Relaxed crystal structures

CdBe3Te4 (I-42m), relaxed in r2SCAN+rVV10:
{"group": "I-42m", "cell": {"a": 5.876, "c": 11.619}, "sites": [["Cd", "2a", 0, 0, 0], ["Be", "2b", 0, 0, 0.5], ["Be", "4d", 0, 0.5, 0.25], ["Te", "8i", 0.2741, 0.2741, 0.1346]]}

CuCdBeAlTe4 (I-4), relaxed in r2SCAN+rVV10:
{"group": "I-4", "cell": {"a": 6.081, "c": 11.849}, "sites": [["Cd", "2a", 0, 0, 0], ["Be", "2b", 0, 0, 0.5], ["Cu", "2c", 0, 0.5, 0.25], ["Al", "2d", 0, 0.5, 0.75], ["Te", "8g", 0.2713, 0.2788, 0.127]]}

PbCd7Be8Te16 (P-4), relaxed in r2SCAN+rVV10:
{"group": "P-4", "cell": {"a": 8.78, "c": 11.753}, "sites": [["Pb", "1a", 0, 0, 0], ["Cd", "1c", 0.5, 0.5, 0], ["Cd", "4h", 0.2496, 0.2539, 0.2522], ["Cd", "2g", 0, 0.5, 0.5022], ["Be", "1b", 0, 0, 0.5], ["Be", "1d", 0.5, 0.5, 0.5], ["Be", "2g", 0, 0.5, -0.0028], ["Be", "4h", 0.254, 0.2525, 0.7467], ["Te", "4h", 0.2913, 0.9738, 0.1376], ["Te", "4h", 0.7757, 0.4746, 0.1238], ["Te", "4h", 0.7741, 0.9744, 0.6241], ["Te", "4h", 0.2778, 0.4762, 0.623]]}

PbCd9Be10Te20 (I-4), relaxed in r2SCAN+rVV10:
{"group": "I-4", "cell": {"a": 13.841, "c": 11.766}, "sites": [["Pb", "2a", 0, 0, 0], ["Cd", "2d", 0, 0.5, 0.75], ["Cd", "8g", 0.1001, 0.2017, 0.2535], ["Cd", "8g", 0.3969, 0.7981, -0.0008], ["Be", "2b", 0, 0, 0.5], ["Be", "2c", 0, 0.5, 0.25], ["Be", "8g", 0.4009, 0.8041, 0.5009], ["Be", "8g", 0.0999, 0.2029, 0.747], ["Te", "8g", 0.1835, 0.0444, 0.1359], ["Te", "8g", 0.5666, 0.8405, 0.1212], ["Te", "8g", 0.9686, 0.6399, 0.1261], ["Te", "8g", 0.3711, 0.4394, 0.1256], ["Te", "8g", 0.7725, 0.2392, 0.1244]]}

CdBeSiTe4 (I-4), relaxed in r2SCAN+rVV10:
{"group": "I-4", "cell": {"a": 6.178, "c": 10.923}, "sites": [["Cd", "2a", 0, 0, 0], ["Be", "2b", 0, 0, 0.5], ["Si", "2d", 0, 0.5, 0.75], ["Te", "8g", 0.2761, 0.2752, 0.1345]]}

CdBe3Te4 (P-43m), relaxed in r2SCAN+rVV10:
{"group": "P-43m", "cell": {"a": 5.871}, "sites": [["Cd", "1a", 0, 0, 0], ["Be", "3c", 0, 0.5, 0.5], ["Te", "4e", 0.2683, 0.2683, 0.2683]]}

Cd2Be5Te7 (I-4m2), relaxed in r2SCAN+rVV10:
{"group": "I-4m2", "cell": {"a": 4.116, "c": 42.259}, "sites": [["Be", "2a", 0, 0, 0], ["Be", "4e", 0, 0, 0.565], ["Be", "4e", 0, 0, 0.1302], ["Cd", "4e", 0, 0, 0.7062], ["Te", "4f", 0, 0.5, 0.0325], ["Te", "4f", 0, 0.5, 0.5975], ["Te", "4f", 0, 0.5, 0.162], ["Te", "2d", 0, 0.5, 0.75]]}

CdBe4Te5 (C2), relaxed in r2SCAN+rVV10:
{"group": "C2", "cell": {"a": 12.865, "b": 5.799, "c": 13.125, "beta": 89.42}, "sites": [["Cd", "4c", 0.6488, 0.76, 0.0521], ["Be", "4c", 0.4547, 0.2555, 0.165], ["Be", "4c", 0.2541, 0.761, 0.2678], ["Be", "4c", 0.052, 0.2637, 0.3579], ["Be", "4c", 0.8521, 0.7647, 0.4512], ["Te", "2a", 0, 0.9358, 0], ["Te", "4c", 0.8125, 0.4992, 0.1273], ["Te", "4c", 0.6026, 0.0303, 0.2216], ["Te", "4c", 0.4044, 0.515, 0.3073], ["Te", "4c", 0.2014, 0.0194, 0.4073], ["Te", "2b", 0, 0.515, 0.5]]}

CdBe4Te5 (P21), relaxed in r2SCAN+rVV10:
{"group": "P2_1", "cell": {"a": 7.072, "b": 6.749, "c": 10.836, "beta": 109.13}, "sites": [["Cd", "2a", 0.2653, 0, 0.1999], ["Be", "2a", 0.4667, -0.0045, 0.6036], ["Be", "2a", 0.6634, -0.0027, 0.0022], ["Be", "2a", 0.8677, -0.0061, 0.4063], ["Be", "2a", 0.0741, -0.0035, 0.7897], ["Te", "2a", 0.2575, 0.4119, 0.1961], ["Te", "2a", 0.4419, 0.3578, 0.5765], ["Te", "2a", 0.6651, 0.3587, 0.0237], ["Te", "2a", 0.8623, 0.3627, 0.4044], ["Te", "2a", 0.1043, 0.3591, 0.7966]]}

CdBe4Te5 (Cmc21), relaxed in r2SCAN+rVV10:
{"group": "Cmc2_1", "cell": {"a": 20.596, "b": 7.066, "c": 6.723}, "sites": [["Cd", "4a", 0, 0.3287, 0], ["Be", "8b", 0.2054, 0.3343, -0.0024], ["Be", "8b", 0.3933, 0.3407, 0.0013], ["Te", "4a", 0, 0.2867, 0.411], ["Te", "8b", 0.1995, 0.3386, 0.3681], ["Te", "8b", 0.3863, 0.3419, 0.3644]]}
